Relaxed surfaces of TaHf2C3 (Immm)

Miller indices refer to the conventional cell with roughly a = 3.2 Å, b = 9.7 Å, c = 4.6 Å. A slab's termination, or an adsorbate's site, needn't be the most stable one. Unless it was free, the lattice is the bulk crystal's, which may come from another functional.

A (001) slab (15 C, 10 Hf and 5 Ta atoms), relaxed in r2SCAN:
30
Lattice="3.2317 0 0 0 9.7135 0 0 0 24.1413" pbc="T T F"
C 1.616 1.548 7.496
C 1.616 4.857 7.517
C 1.616 8.165 7.496
Hf 0 3.223 7.565
Hf 0 6.49 7.565
Ta 0 0 7.704
C 0 3.277 9.746
C 0 6.437 9.746
C 0 0 9.77
Hf 1.616 1.655 9.834
Ta 1.616 4.857 9.821
Hf 1.616 8.059 9.834
Ta 0 0 12.071
C 1.616 1.579 12.071
Hf 0 3.242 12.071
C 1.616 4.857 12.071
Hf 0 6.471 12.071
C 1.616 8.135 12.071
Hf 1.616 1.655 14.307
Ta 1.616 4.857 14.321
Hf 1.616 8.059 14.307
C 0 0 14.371
C 0 3.277 14.395
C 0 6.437 14.395
Ta 0 0 16.438
C 1.616 1.548 16.645
Hf 0 3.223 16.576
C 1.616 4.857 16.625
Hf 0 6.49 16.576
C 1.616 8.165 16.645

A (130) slab (15 C, 10 Hf and 5 Ta atoms), relaxed in r2SCAN:
30
Lattice="4.5707 0 0 -2.2853 6.862 0 0 0 24.2153" pbc="T T F"
C 2.285 2.28 7.542
C 0 4.518 7.502
C 0 0.047 7.558
Hf 2.285 0.017 7.605
Hf 2.285 4.557 7.61
Ta 0 2.282 7.709
C 0 2.261 9.764
C 2.285 4.611 9.812
C 0 6.859 9.791
Hf 2.285 2.299 9.877
Hf 0 4.591 9.859
Ta 2.285 6.833 9.866
Hf 2.285 0.009 12.104
Hf 0 2.287 12.111
C 2.285 2.32 12.142
C 0 4.579 12.108
Ta 2.285 4.579 12.108
C 2.285 6.838 12.074
Ta 2.285 2.325 14.35
Hf 2.285 6.859 14.339
C 0 2.299 14.425
C 2.285 4.547 14.403
Hf 0 4.567 14.357
C 2.285 0.035 14.451
Ta 2.285 0.014 16.506
Hf 0 2.279 16.611
Hf 2.285 4.601 16.606
C 0 0.016 16.673
C 2.285 2.249 16.658
C 0 4.639 16.714
